Computed properties of La2Nb2C3 (C2/m)

This crystal was derived from Y2Mo2C3 (C2/m; itself a constructed crystal) by replacing Y by La, then replacing Mo by Nb.

Method
The geometry is from r2SCAN (VASP, 520 eV cutoff) under symmetry constraints. Values from PBEsol (VASP) and the machine-learned potential PET-OMat-S follow a separate relaxation.

Computing times, on virtual CPUs of a shared Intel Xeon server
Method | k-points | One run
r2SCAN (VASP) | 10×7×10 | 3.7 min on 12 CPUs
PBEsol (VASP) | 10×7×10 | 2 min on 6 CPUs
PET-OMat-S | n/a | under 1 s on 1 CPU
One run is the wall time to compute the 7-atom cell from scratch, at fixed geometry with those k-points, plus any analysis of its bands, orbitals and charges, which differs between methods.

The formation energy's elemental references include diamond-cubic C. The density of states is a broadened average over interpolated bands, and can be 20% or more from the value at the Fermi level itself.

Structure
The crystal is monoclinic (C2/m). Its primitive cell in JSON:
{"lattice_angstrom": [[-3.5118, 0.0, 0.0], [0.0, -6.0996, 0.1533], [1.7559, 2.7436, 5.7208]], "species": ["C", "C", "C", "La", "La", "Nb", "Nb"], "fractional": [[0.0, 0.0, 0.0], [0.2554, 0.7177, 0.5108], [0.7446, 0.2823, 0.4892], [0.3965, 0.1879, 0.793], [0.6035, 0.8121, 0.207], [0.1568, 0.32, 0.3136], [0.8432, 0.68, 0.6864]]}

Stability
At 0 K, PET-OMat-S finds no imaginary vibration in a supercell of 56 atoms.

Properties
Property | Method and value
Formation energy (eV/atom) | r2SCAN gives −0.429, PBEsol gives −0.290, PET-OMat-S gives −0.299
Volume per atom (Å³) | r2SCAN gives 17.72, PBEsol gives 17.05, PET-OMat-S gives 17.81
Bulk modulus (GPa) | PET-OMat-S gives 111
Density of states at E_F (states/eV per atom) | r2SCAN gives 0.70, PBEsol gives 0.75

It has no band gap in r2SCAN, and the states at the Fermi level are mainly Nb d and La d.